Relaxed surfaces of FScO3Hf (P21/c)

Miller indices refer to the conventional cell with roughly a = 10.3 Å, b = 5.2 Å, c = 5.3 Å, beta = 99.5°. A slab's termination, or an adsorbate's site, needn't be the most stable one. Unless it was free, the lattice is the bulk crystal's, which may come from another functional.

A (21-1) slab (16 F, 16 Hf, 48 O and 16 Sc atoms), relaxed in r2SCAN:
96
Lattice="7.3747 0 0 -1.0818 11.862 0 0 0 26.9208" pbc="T T F"
O 6.823 5.674 7.487
F 2.598 11.659 7.631
O 6.168 2.659 7.934
O 1.924 8.573 7.919
O 2.489 2.479 7.982
O 5.558 8.234 8.073
Sc 4.37 1.604 8.397
O 1.964 6.141 8.391
Hf 0.153 7.296 8.378
F 6.169 0.197 8.469
Sc 0.512 1.811 8.545
F 0.128 11.608 8.618
O 4.351 5.575 8.694
Hf 3.584 7.538 8.657
Hf 6.123 4.54 8.922
Hf 2.658 4.334 8.97
Sc 5.752 10.11 8.971
Sc 1.87 10.266 9.022
O 0.709 3.658 9.441
O 3.823 9.603 9.429
O 0.095 9.186 9.616
O 4.332 3.21 9.675
F 3.7 0.488 10.035
O -0.44 6.283 9.983
F 0.087 1.494 10.617
O 3.209 7.456 10.615
O 2.545 4.653 11.01
O 5.676 10.579 11.016
O 6.188 4.225 11.213
O 1.944 10.141 11.205
Sc 0.743 3.514 11.518
Hf 3.944 9.299 11.549
Sc 4.296 3.627 11.687
O 5.659 8.149 11.672
F 2.489 2.21 11.785
Hf 0.004 9.442 11.757
Hf 6.425 6.283 11.984
Sc 3.242 0.22 12.083
F 5.02 1.668 12.072
O 0.766 7.571 12.088
Hf 2.457 6.435 12.247
Sc 6.708 0.33 12.285
O 0.229 11.521 12.545
O 4.472 5.589 12.552
O 0.733 5.138 12.766
O 3.863 11.058 12.762
F 0.046 2.305 13.093
O 3.241 8.191 13.118
F 3.834 3.461 13.827
O -0.443 9.438 13.803
O 3.146 0.628 14.154
O 6.309 6.57 14.159
O 6.782 0.177 14.368
O 2.569 6.107 14.376
Sc 4.547 5.437 14.636
Hf 0.341 11.194 14.674
F 6.235 4.098 14.848
Sc 0.638 5.547 14.838
O 2.032 10.058 14.833
Hf 3.748 11.346 14.937
F 1.391 3.556 15.136
Sc 6.959 2.139 15.234
Hf 2.794 8.186 15.164
O 4.514 9.48 15.249
Sc 3.136 2.252 15.402
Hf 6.229 8.329 15.372
O 5.066 1.541 15.707
O 0.854 7.488 15.716
O 1.335 1.114 15.911
O 4.497 7.049 15.905
F 3.792 4.272 16.304
O -0.411 10.172 16.306
F 0.179 5.279 16.886
O 3.238 11.345 16.937
O 6.923 2.556 17.246
O 2.703 8.442 17.304
O 3.171 2.108 17.48
O 6.349 8.025 17.492
Sc 0.928 7.362 17.898
Hf 5.131 1.226 17.998
Hf 1.222 1.432 17.951
Sc 4.421 7.518 17.95
O 6.903 0.192 18.226
F 2.67 6.021 18.302
Hf -0.786 10.09 18.264
Sc 3.368 3.956 18.376
Sc 6.885 4.162 18.524
F 5.085 5.57 18.451
Hf 2.645 10.332 18.542
O 0.834 11.487 18.529
O 4.615 9.395 18.848
O 1.391 3.287 18.939
O 5.086 3.108 18.987
O 0.874 9.056 19.001
F 0.2 5.97 19.29
O 4.432 0.092 19.434

A (100) slab (8 F, 8 Hf, 24 O and 8 Sc atoms), relaxed in r2SCAN:
48
Lattice="5.1691 0 0 0 5.2598 0 0 0 34.6347" pbc="T T F"
F 1.39 2.1 7.568
F 1.194 4.73 7.568
Sc 0.27 0.871 8.8
Sc 2.315 3.501 8.8
O 3.884 2.158 9.414
O 3.869 4.788 9.414
O 1.246 2.232 10.075
O 1.338 4.862 10.075
Hf 2.815 0.918 10.863
Hf 4.939 3.547 10.863
O 4.344 0.057 11.887
O 3.41 2.687 11.887
O 1.771 0.857 12.639
O 0.813 3.487 12.639
Hf 0.211 0.009 13.66
Hf 2.373 2.639 13.66
O 3.923 1.314 14.538
O 3.831 3.944 14.538
O 1.272 1.406 15.047
O 1.312 4.036 15.047
Sc 2.749 0.08 15.755
Sc 5.005 2.709 15.755
F 3.464 1.823 17.011
F 4.289 4.453 17.011
F 1.705 0.044 17.624
F 0.88 2.674 17.624
Sc 2.42 1.787 18.879
Sc 0.164 4.417 18.879
O 3.897 0.46 19.587
O 3.857 3.09 19.587
O 1.246 0.553 20.096
O 1.338 3.183 20.096
Hf 4.958 1.858 20.974
Hf 2.796 4.487 20.974
O 3.398 1.01 21.996
O 4.356 3.64 21.996
O 0.825 1.81 22.748
O 1.759 4.44 22.748
Hf 2.355 0.949 23.771
Hf 0.23 3.579 23.771
O 3.831 2.264 24.56
O 3.923 4.894 24.56
O 1.3 2.339 25.221
O 1.285 4.969 25.221
Sc 4.899 0.995 25.834
Sc 2.855 3.625 25.834
F 3.975 2.396 27.067
F 3.779 5.026 27.067

A (211) slab (16 F, 16 Hf, 48 O and 16 Sc atoms), relaxed in r2SCAN:
96
Lattice="7.3747 0 0 -1.3383 13.2583 0 0 0 25.8562" pbc="T T F"
O 5.52 4.534 7.634
F 1.166 11.108 7.629
O 4.338 0.295 7.884
O 2.864 3.238 7.916
O -0.034 6.876 7.902
O 0.719 0.512 8.138
O 3.681 6.964 8.085
F 6.009 9.75 8.076
Hf 2.668 1.407 8.636
Hf 3.818 4.894 8.561
Sc 5.637 7.761 8.583
Sc 1.774 7.48 8.748
Sc -0.514 11.753 8.672
Hf -0.313 4.942 8.826
Sc 2.789 11.729 8.829
Hf 6.114 1.042 8.893
O 1.748 5.516 9.227
F 2.573 9.462 9.211
O 4.83 12.192 9.197
O 6.944 2.907 9.277
O 5.572 6.003 9.728
O 1.185 12.616 9.676
O 4.395 1.778 9.861
F 0.072 8.284 9.973
O 1.909 2.093 10.4
F 4.909 8.66 10.362
O 3.734 4.454 10.608
O -0.638 11.062 10.626
O 6.742 0.816 10.828
F 2.47 7.42 10.831
O 0.059 4.748 11.007
O 3.121 11.384 10.955
Hf 0.2 2.648 11.349
Sc 2.015 5.36 11.363
Sc 3.191 9.37 11.455
Hf 5.066 12.126 11.45
Hf 3.614 2.446 11.607
Sc 5.473 5.24 11.617
Sc -0.709 9.228 11.655
Hf 1.102 11.98 11.681
O 1.228 9.844 12.028
O 5.556 3.208 12.074
O 3.243 0.54 12.201
F 6.224 7.153 12.189
O 1.949 3.576 12.437
O 4.949 10.178 12.435
F 3.777 5.883 12.746
O -0.591 12.533 12.675
F 1.306 6.347 13.11
O 4.336 12.956 13.181
O 0.134 2.052 13.421
O 3.134 8.654 13.419
F 6.234 5.077 13.667
O 1.839 11.69 13.655
O 3.855 2.386 13.828
O -0.473 9.022 13.783
Hf 3.98 0.25 14.175
Sc 5.792 3.002 14.201
Sc -0.39 6.989 14.24
Hf 1.469 9.784 14.249
Hf 0.017 0.104 14.406
Sc 1.892 2.86 14.401
Sc 3.067 6.87 14.493
Hf 4.883 9.582 14.507
O 5.024 7.482 14.85
O 1.962 0.846 14.901
F 2.613 4.81 15.025
O 5.716 11.414 15.028
O 5.721 1.168 15.23
O 1.348 7.776 15.248
F 0.173 3.57 15.494
O 3.174 10.137 15.456
F 5.01 3.946 15.883
O 0.688 10.452 15.995
O -0.489 6.227 16.129
O 2.559 12.873 16.18
F 2.51 2.768 16.645
O 3.335 6.714 16.629
O 5.514 9.323 16.579
O 0.253 0.038 16.659
Sc 2.294 0.501 17.027
Hf 5.396 7.288 17.03
Hf -1.031 11.188 16.964
Sc 3.309 4.75 17.109
Sc 5.597 0.477 17.184
Hf 2.415 10.823 17.22
Sc 6.821 4.469 17.273
Hf 1.265 7.336 17.295
O 4.364 11.718 17.718
F 6.448 2.48 17.78
O 1.402 5.266 17.772
O 2.219 8.992 17.94
O 5.117 5.354 17.954
O 0.745 11.935 17.972
F 3.917 1.122 18.227
O -0.437 7.696 18.222

A (312) slab (24 F, 24 Hf, 72 O and 24 Sc atoms), relaxed in r2SCAN:
144
Lattice="11.5994 0 0 1.4527 13.2462 0 0 0 26.1946" pbc="T T F"
O 9.644 1.175 7.382
O 12.019 11.253 7.639
O 0.787 1.892 7.791
O 11.209 4.741 7.822
Sc 9.437 5.645 8.229
Hf 10.56 12.695 8.166
Hf 10.616 2.674 8.284
F 10.411 7.605 8.297
O 8.784 3.864 8.424
F 2.294 6.885 8.448
O 2.942 3.765 8.537
F 7.703 6.71 8.635
F 4.978 7.672 8.562
Sc 11.126 9.554 8.553
O 3.766 10.646 8.745
Sc 1.388 5.057 8.821
O 9.628 10.809 8.786
Hf 1.944 11.592 9.056
O 6.344 12.863 9.14
Hf 2.021 1.996 9.322
Sc 3.342 8.623 9.304
O 7.747 0.319 9.423
O 1.407 9.544 9.363
O 7.067 9.721 9.35
O 6.279 2.999 9.554
O 1.511 0.013 9.664
O 11.778 12.796 9.66
Sc 4.525 3.998 9.804
Hf 5.595 11.124 9.776
O 0.602 3.372 9.86
Sc 6.502 7.894 10.02
Hf 5.918 1.022 10.112
O 9.885 2.257 10.199
O 3.983 2.073 10.255
Sc 8.124 3.428 10.337
F 9.509 5.526 10.255
F 12.024 6.233 10.315
F 5.533 5.76 10.449
F 2.793 5.163 10.616
O 10.748 9.208 10.565
Hf 8.706 10.234 10.637
O 4.853 9.153 10.651
O 8.379 8.122 11.007
Sc 10.277 7.267 11.103
O 2.581 8.068 11.147
O 1.887 11.333 11.075
Hf 9.135 0.397 11.164
O 7.063 11.275 11.333
O 4.619 11.958 11.366
O 1.795 1.782 11.529
O 7.588 1.766 11.536
O 9.745 11.844 11.5
Sc 11.481 2.702 11.636
Hf 1.044 9.512 11.562
Hf 2.917 12.961 11.823
F 4.749 3.847 11.988
F 7.443 4.639 11.956
O 5.321 0.741 12.074
O 11.035 0.701 12.051
Sc 1.883 6.343 12.058
O 6.159 7.595 12.276
Sc 3.697 1.997 12.387
F 9.785 3.647 12.376
F 0.845 4.443 12.392
O 11.864 7.665 12.438
Hf 4.217 8.65 12.589
Sc 5.684 5.648 12.74
O 8.81 9.851 12.804
O 3.782 6.537 12.876
O 9.566 6.591 12.877
Hf 6.068 12.032 12.948
O 11.613 10.492 13.049
O 2.448 9.591 13.145
Hf 7.994 8.052 13.247
O 3.042 0.247 13.317
O 8.827 0.301 13.319
O 5.252 10.233 13.39
Sc 6.925 1.189 13.454
Hf 9.845 11.433 13.606
F 11.764 2.394 13.802
F 2.824 3.191 13.818
Sc 8.912 4.84 13.808
O 2.198 12.419 13.757
O 7.903 12.489 13.919
Sc 10.726 0.495 14.137
O 1.574 6.136 14.144
O 7.288 6.096 14.121
F 5.166 2.198 14.239
F 7.859 2.991 14.207
Hf 11.144 7.123 14.372
Sc 1.128 4.135 14.558
Hf 1.418 10.572 14.633
O 5.021 5.071 14.659
O 10.814 5.056 14.665
O 4.317 8.24 14.694
O 9.443 8.125 14.828
O 6.999 8.809 14.862
Hf 3.474 6.44 15.031
O 11.48 12.016 15.048
O 12.175 8.75 15.12
Sc 3.784 12.816 15.092
O 5.682 11.962 15.187
O 9.208 10.931 15.543
F 9.816 1.674 15.579
Hf 5.355 9.85 15.558
O 3.314 10.875 15.63
F 7.076 1.077 15.746
F 0.585 0.604 15.88
F 3.1 1.311 15.94
Sc 4.485 3.41 15.858
O 8.626 4.764 15.939
O 2.724 4.581 15.996
Hf 6.691 5.816 16.082
Sc 7.56 12.19 16.175
O 0.408 3.465 16.335
Sc 8.084 2.84 16.391
Hf 8.466 8.959 16.419
O 11.098 6.825 16.531
O 2.283 7.287 16.535
O 6.33 3.839 16.641
O 4.862 6.519 16.772
O 6.994 10.363 16.844
O 12.655 10.54 16.832
Hf 10.588 4.841 16.873
Sc 10.72 11.461 16.891
O 7.718 7.22 17.055
Hf 12.117 8.492 17.139
Sc 11.221 1.78 17.374
O 4.434 9.275 17.409
O 10.296 9.438 17.45
F 4.906 0.127 17.559
Sc 2.936 10.53 17.641
F 9.084 12.412 17.633
O 9.667 3.073 17.658
F 11.768 13.198 17.746
O 3.825 2.973 17.771
Hf 1.993 4.163 17.911
F 3.651 12.479 17.898
Sc 3.172 1.192 17.966
Hf 3.502 7.389 18.028
O 1.4 2.097 18.373
O 11.822 4.945 18.403
O 2.043 8.83 18.555
O 2.965 5.662 18.813

A (21-2) slab (20 F, 20 Hf, 60 O and 20 Sc atoms), relaxed in r2SCAN:
120
Lattice="10.7311 0 0 -1.7465 11.4672 0 0 0 27.3485" pbc="T T F"
O 6.844 2.558 7.717
O 0.741 8.44 7.696
O 3.916 8.668 7.94
F 10.086 2.886 8.102
O 2.792 11.274 8.215
F 9.235 5.42 8.415
Sc 0.199 6.789 8.497
Hf 6.183 0.91 8.593
O 1.468 5.042 8.68
Hf 2.258 9.389 8.667
O 5.787 10.787 8.727
Sc 8.228 3.43 8.792
Sc 0.912 3.205 9.424
Hf 5.225 8.797 9.401
F 0.012 1.057 9.819
O 7.932 1.651 9.836
O 2.397 1.818 9.8
O 4.499 6.858 9.833
O 1.69 7.413 9.792
O 6.901 7.453 9.784
Hf 2.84 5.728 10.07
Sc 7.238 11.408 10.067
O 5.358 1.75 10.216
F -0.874 7.559 10.182
O 4.479 4.44 10.391
O 3.649 9.534 10.398
F 9.025 10.172 10.49
F 9.977 3.711 10.553
O 7.365 4.136 10.632
Sc 1.782 0.12 10.685
Hf 6.065 5.812 10.737
O 1.136 9.883 10.668
O 1.997 4.033 11.016
O 6.521 9.713 10.976
Hf 3.752 2.671 11.158
Sc 8.076 8.311 11.186
Hf 6.959 2.015 11.645
Sc 0.859 7.905 11.557
O 3.371 0.611 11.988
O 8.725 0.636 12.028
O 7.854 6.333 12.003
O 2.478 6.417 12.009
Hf 2.902 10.376 12.091
O 6.266 0.171 12.213
Sc 8.985 4.642 12.164
F -0.015 5.903 12.171
F 0.847 0.831 12.441
O 5.348 2.915 12.537
O 5.367 6.503 12.471
F -0.872 8.579 12.548
Sc 1.736 4.67 12.958
O 4.449 9.181 12.959
Hf 6.106 10.4 12.99
O 2.885 2.953 13.147
O 8.216 2.955 13.058
F 0.005 3.454 13.084
O 1.968 8.723 13.069
O 7.376 8.683 13.169
Hf 3.732 7.35 13.439
Sc 9.829 1.537 13.463
Sc 2.648 0.976 13.885
Hf 6.999 6.631 13.91
O 3.355 5.297 14.18
O 7.846 11.028 14.201
O 8.763 5.258 14.279
F -0.005 10.527 14.265
O 2.515 11.026 14.29
Hf 4.625 3.581 14.358
O 6.282 4.8 14.39
Sc 8.995 9.311 14.391
F 0.872 5.402 14.801
O 5.383 11.066 14.811
F 0.9 1.682 14.908
O 5.364 7.478 14.877
O 6.211 2.342 15.136
F 0.015 8.078 15.177
Sc 1.746 9.338 15.184
O 3.752 1.878 15.321
Hf 7.829 3.605 15.258
O 2.877 7.648 15.345
O 8.253 7.564 15.339
O 9.107 1.903 15.361
Hf 5.519 0.498 15.703
Sc -0.859 6.076 15.791
Sc 2.655 5.67 16.163
Hf 6.98 11.31 16.19
O 8.734 9.948 16.333
O 4.21 4.268 16.373
Hf 4.667 8.168 16.612
Sc -0.036 2.393 16.664
O 9.596 4.098 16.681
O 3.366 9.845 16.716
F 0.754 10.27 16.795
F 1.706 3.809 16.859
O 7.082 4.447 16.951
O 6.252 9.541 16.957
O 7.12 0.764 17.132
F 0.874 6.422 17.167
Sc 3.493 2.572 17.281
Hf 7.891 8.253 17.279
O 10.081 0.696 17.548
O 4.546 0.863 17.513
F 1.734 1.457 17.53
O 6.232 7.122 17.515
O 3.83 6.528 17.565
O 9.041 6.567 17.557
Hf 5.506 5.184 17.948
Sc -0.912 10.776 17.924
O 4.944 3.194 18.621
Sc 2.504 10.551 18.557
Hf 8.473 4.591 18.681
O 9.264 8.939 18.668
Hf 6.295 1.604 18.755
Sc -0.199 7.192 18.852
F 1.496 8.561 18.934
O 7.939 2.706 19.133
F 0.645 11.095 19.246
O 6.815 5.313 19.409
O 3.887 11.423 19.631
O -0.741 5.54 19.653

A (111) slab (16 F, 16 Hf, 48 O and 16 Sc atoms), relaxed in r2SCAN:
96
Lattice="7.3747 0 0 2.4132 11.2355 0 0 0 28.5961" pbc="T T F"
O 3.058 10.611 7.567
O 6.9 10.862 7.76
F 8.664 8.235 8.02
Hf 6.364 0.412 8.245
O 3.186 2.254 8.249
Hf 2.483 0.464 8.387
F 6.114 7.135 8.63
Sc 6.922 9.057 8.83
Sc 2.979 9.096 9.006
O 0.718 1.326 9.095
O 7.512 4.383 9.226
O 4.946 9.653 9.213
O 5.696 1.98 9.294
O 3.863 4.706 9.399
O 8.693 10.232 9.586
Sc 5.803 5.376 9.727
Sc 1.907 5.184 9.879
F 2.71 7.182 9.921
Hf 3.924 2.714 10.085
O 3.195 0.694 10.269
Hf 7.374 2.629 10.497
O 1.968 3.385 10.802
F 7.58 6.242 10.893
O 6.89 9.005 10.871
O 5.677 3.803 11.069
O 3.239 9.428 11.111
F 5.054 6.667 11.216
Hf 5.196 10.25 11.389
O 6.908 0.884 11.634
Hf 8.615 10.199 11.724
F 2.576 5.612 11.957
Sc 3.327 7.608 12.127
O 3.857 2.62 12.424
Sc 6.802 7.509 12.362
O 6.894 10.909 12.509
O 8.737 8.21 12.582
O 7.62 3.073 12.691
O 2.025 0.329 12.761
O 5.08 8.624 12.833
Sc 2.192 3.735 12.944
Sc 5.613 3.638 13.116
F 6.349 5.643 13.318
Hf 0.336 1.109 13.605
O 9.409 10.415 13.627
Hf 3.731 0.991 13.865
O 5.694 1.819 14.138
F 3.914 4.571 14.13
O 3.274 7.419 14.181
O 2.065 2.252 14.415
F 1.426 5.1 14.466
O 7.02 7.852 14.458
Hf 8.983 8.68 14.731
Hf 5.004 8.562 14.991
O 5.718 10.492 14.969
F 6.365 4.028 15.278
Sc 7.101 6.033 15.48
Sc 3.148 5.936 15.652
O 0.259 1.047 15.763
O 3.315 9.342 15.835
O 5.094 6.598 15.905
O 3.977 1.461 16.014
O 8.233 9.998 16.088
Sc 5.912 2.162 16.234
O 8.857 7.051 16.172
Sc 2.012 2.063 16.469
F 2.763 4.059 16.639
Hf 6.513 10.707 16.872
O 5.806 8.787 16.962
Hf 2.557 10.657 17.207
F 7.66 3.004 17.38
O 2.1 0.243 17.485
O 7.037 5.868 17.527
O 5.824 0.666 17.725
F 5.134 3.429 17.703
O 3.372 6.286 17.794
Hf 5.341 7.042 18.1
O 2.145 8.977 18.327
Hf 8.79 6.957 18.511
F 2.63 2.489 18.675
Sc 3.432 4.487 18.718
Sc 6.911 4.295 18.869
O 6.434 10.674 19.01
O 1.477 4.965 19.197
O 7.018 7.691 19.302
O 0.394 0.018 19.383
O 5.202 5.288 19.37
O 4.622 8.345 19.502
Sc 2.36 0.575 19.59
Sc 5.792 0.614 19.766
F 6.6 2.536 19.967
Hf 2.857 9.207 20.209
O 2.153 7.417 20.347
Hf 6.35 9.259 20.351
F 4.05 1.436 20.576
O 8.227 10.045 20.836
O 4.695 10.295 21.029

A (311) slab (20 F, 20 Hf, 60 O and 20 Sc atoms), relaxed in r2SCAN:
120
Lattice="7.3747 0 0 2.2849 15.8906 0 0 0 28.6132" pbc="T T F"
F 4.684 13.274 7.716
O 6.632 15.638 8.332
O 3.042 15.889 8.634
O 5.541 3.928 8.817
O 2.9 2.633 8.86
Sc 3.196 13.912 8.905
F 6.415 11.549 8.98
Sc 6.44 13.616 8.989
Hf 2.713 0.725 9.273
O 8.484 14.045 9.333
Hf 6.092 0.298 9.453
O 7.354 6.164 9.488
O 3.691 6.227 9.687
Hf 3.848 4.126 9.812
F 8.613 10.217 10.004
O 4.833 14.429 9.992
Hf 7.078 4.103 10.07
O 6.927 2.039 10.174
F 5.964 8.925 10.165
Sc 5.638 6.898 10.31
Sc 1.773 6.606 10.429
O 2.99 12.643 10.547
O 4.416 0.819 10.565
O 1.761 4.597 10.562
Sc 6.794 10.782 10.93
O 6.75 12.967 11.013
O 1.927 1.081 11.124
O 5.58 4.979 11.141
F 2.643 8.449 11.259
Sc 2.817 10.656 11.288
O 9.076 15.575 11.285
Hf 8.688 13.556 11.591
O 3.747 3.308 11.745
O 4.822 11.181 11.689
F 7.466 7.186 11.765
Hf 4.735 13.345 11.809
Hf 0.208 1.397 12.162
O 7.444 3.525 12.188
F 4.925 7.463 12.227
O 8.569 11.489 12.195
Hf 3.614 1.151 12.4
F 2.481 6.174 12.471
Sc 2.025 4.063 12.638
O 5.492 15.07 12.659
Sc 5.479 3.89 12.872
O 6.738 9.799 12.858
O 3.029 13.694 12.876
O 5.562 1.809 12.971
O 3.121 10.059 13.283
O 1.953 2.123 13.402
Sc 3.205 7.975 13.429
O 7.959 14.14 13.421
Sc 6.663 7.826 13.58
O 5.516 12.705 13.665
F 6.227 5.674 13.755
Hf 5.093 10.717 13.882
O 1.229 8.348 14.048
O 0.14 0.438 14.087
F 3.778 4.322 14.092
Hf 8.468 10.513 14.087
F 1.304 4.723 14.521
O 4.943 8.607 14.526
Hf 6.275 14.422 14.527
O 3.854 0.697 14.566
Hf 2.275 14.219 14.731
F 6.231 3.371 14.859
O 1.852 12.23 14.948
Sc 5.795 1.219 15.034
Sc 1.877 1.07 15.184
O 3.13 6.922 15.212
O 6.783 10.796 15.192
O 4.247 14.877 15.331
O 6.896 7.237 15.642
Sc 6.978 5.155 15.741
O 4.338 11.242 15.737
O 8.004 15.137 15.755
Sc 3.058 4.982 15.976
O 1.876 9.866 15.955
F 2.602 2.871 16.142
Hf 1.469 7.894 16.213
F 7.533 1.582 16.386
O 5.014 5.52 16.425
O 6.174 13.446 16.418
Hf 4.875 7.648 16.451
F 4.992 1.859 16.848
Hf 2.633 11.591 16.804
O 1.336 5.737 16.868
O 2.546 13.755 16.924
Hf 6.054 11.379 17.022
O 5.667 9.36 17.329
Sc 4.551 14.28 17.326
F 2.44 0.596 17.354
O 6.877 4.066 17.472
O 3.156 7.964 17.489
O 7.992 11.969 17.6
Sc 7.949 14.153 17.683
O 8.041 8.226 18.048
O 3.322 4.448 18.052
O 4.378 12.293 18.066
Sc 3.31 2.439 18.184
Sc 6.82 2.147 18.303
F 6.494 0.12 18.448
O 5.53 7.006 18.439
Hf 5.379 4.942 18.543
O 2.535 10.507 18.621
F 6.13 14.718 18.609
Hf 1.235 4.919 18.801
O 1.392 2.818 18.926
O 5.104 2.881 19.125
Hf 6.365 8.747 19.16
Hf 2.37 8.32 19.341
O 6.259 10.891 19.28
Sc 8.303 11.319 19.624
F 8.328 13.386 19.633
Sc 4.172 11.024 19.708
O 6.917 5.117 19.796
O 2.183 6.412 19.753
O 4.326 9.047 19.979
O 8.11 9.297 20.281
F 2.684 11.662 20.897

A (102) slab (20 F, 20 Hf, 60 O and 20 Sc atoms), relaxed in r2SCAN:
120
Lattice="5.1691 0 0 0 22.0163 0 0 0 28.0311" pbc="T T F"
O 0.647 8.636 7.496
O 1.938 19.644 7.496
O 3.416 6.535 8.258
Sc 1.824 9.881 8.276
O 4.338 17.543 8.258
Sc 0.76 20.889 8.276
F 1.778 0.531 8.561
F 0.807 11.539 8.561
O 1.284 3.831 8.724
O 1.301 14.839 8.724
Hf 4.702 7.86 8.944
Hf 3.051 18.868 8.944
Hf 2.351 5.304 9.406
O 3.544 9.608 9.389
Hf 0.233 16.312 9.406
O 4.209 20.616 9.389
F 3.988 1.616 9.751
O 0.867 6.578 9.775
F 3.766 12.624 9.751
O 1.717 17.586 9.775
O 0.985 9.386 10.021
O 1.6 20.394 10.021
Sc 0.142 3.161 10.145
Sc 2.443 14.169 10.145
Sc 2.725 0.065 10.442
Sc 5.029 11.073 10.442
O 3.881 4.63 10.659
O 3.873 15.638 10.659
O 3.862 7.483 10.905
O 3.892 18.491 10.905
F 1.319 1.622 10.98
F 1.266 12.63 10.98
O 1.319 4.516 11.247
O 1.266 15.524 11.247
Hf 2.562 9.008 11.399
Hf 0.022 20.016 11.399
Hf 0.071 6.144 11.745
Hf 2.514 17.153 11.745
O 3.675 10.741 11.914
O 4.078 21.75 11.914
F 4.35 2.67 12.275
O 1.367 7.578 12.251
F 3.404 13.678 12.275
O 1.218 18.587 12.251
O 1.084 10.445 12.361
O 1.501 21.453 12.361
Sc 2.755 4.156 12.596
Sc 4.999 15.164 12.596
Sc 0.276 0.97 12.973
Sc 2.309 11.979 12.973
O 3.802 5.775 13.209
O 3.952 16.783 13.209
O 3.414 8.655 13.335
O 4.34 19.663 13.335
F 1.689 2.522 13.386
F 0.896 13.531 13.386
O 1.194 5.442 13.643
O 1.391 16.451 13.643
Hf 4.826 10.035 13.831
Hf 2.928 21.043 13.831
Hf 2.242 7.175 14.2
Hf 0.343 18.183 14.2
O 3.976 0.759 14.388
O 3.778 11.767 14.388
F 3.48 3.679 14.645
F 4.274 14.688 14.645
O 0.83 8.555 14.696
O 1.755 19.563 14.696
O 1.367 0.427 14.822
O 1.218 11.435 14.822
Sc 4.893 5.231 15.058
Sc 2.86 16.24 15.058
Sc 2.414 2.046 15.435
Sc 0.17 13.054 15.435
O 3.669 6.765 15.67
O 4.085 17.773 15.67
F 0.819 3.532 15.756
O 3.952 9.631 15.78
F 1.766 14.54 15.756
O 3.802 20.64 15.78
O 1.091 6.468 16.117
O 1.494 17.477 16.117
Hf 5.098 0.057 16.286
Hf 2.656 11.066 16.286
Hf 5.147 8.202 16.632
Hf 2.607 19.21 16.632
O 3.851 1.686 16.784
O 3.903 12.694 16.784
F 3.85 4.58 17.052
O 1.277 9.727 17.126
F 3.903 15.588 17.052
O 1.307 20.735 17.126
O 1.288 1.572 17.372
O 1.296 12.58 17.372
Sc 2.444 6.137 17.589
Sc 0.14 17.145 17.589
Sc 5.027 3.041 17.886
Sc 2.727 14.049 17.886
O 3.569 7.824 18.01
O 4.184 18.833 18.01
F 1.181 4.585 18.28
O 3.452 10.632 18.256
F 1.403 15.594 18.28
O 4.302 21.64 18.256
Hf 2.818 0.898 18.625
O 0.96 7.602 18.642
Hf 4.936 11.906 18.625
O 1.625 18.61 18.642
Hf 2.118 9.35 19.087
Hf 0.467 20.358 19.087
O 3.885 2.371 19.307
O 3.869 13.379 19.307
F 3.391 5.671 19.47
F 4.362 16.679 19.47
Sc 4.409 7.329 19.755
O 0.831 10.675 19.774
Sc 3.345 18.337 19.755
O 1.754 21.683 19.774
O 3.231 8.574 20.535
O 4.523 19.582 20.535

A (001) slab (8 F, 8 Hf, 24 O and 8 Sc atoms), relaxed in r2SCAN:
48
Lattice="5.1691 0 0 0 10.2635 0 0 0 25.2131" pbc="T T F"
O 1.308 3.352 7.595
O 1.056 8.355 7.643
O 3.676 6.071 7.874
F 3.695 0.985 8.2
Hf 2.486 4.592 8.569
Sc 2.303 9.453 8.6
Sc 0.099 2.38 8.781
Hf 5.022 7.236 8.784
F 1.054 0.63 9.282
O 1.11 5.76 9.329
O 3.961 3.682 9.678
O 3.896 8.77 9.705
O 1.385 3.334 10.199
O 1.352 8.467 10.21
O 4.141 6.384 10.631
F 4.303 1.352 10.868
Hf 0.214 4.813 11.109
Sc 0.123 9.781 11.122
Sc 2.789 2.685 11.49
Hf 2.794 7.642 11.459
F 1.681 0.884 11.81
O 1.569 6.056 11.94
O 3.952 4.067 12.414
O 3.835 9.203 12.411
O 1.334 3.669 12.802
O 1.217 8.805 12.799
O 3.601 6.816 13.273
F 3.488 1.724 13.403
Sc 2.38 10.187 13.723
Hf 2.375 5.23 13.754
Sc 5.046 3.091 14.091
Hf 4.955 8.059 14.104
F 0.866 1.256 14.345
O 1.028 6.488 14.582
O 3.817 4.405 15.003
O 3.784 9.538 15.014
O 1.273 4.102 15.508
O 1.208 9.189 15.535
F 4.115 1.978 15.931
O 4.06 7.111 15.884
Sc 5.07 0.229 16.432
Hf 0.147 5.636 16.429
Sc 2.866 3.419 16.613
Hf 2.684 8.279 16.644
F 1.475 1.624 17.013
O 1.493 6.801 17.339
O 4.113 4.517 17.57
O 3.862 9.52 17.618
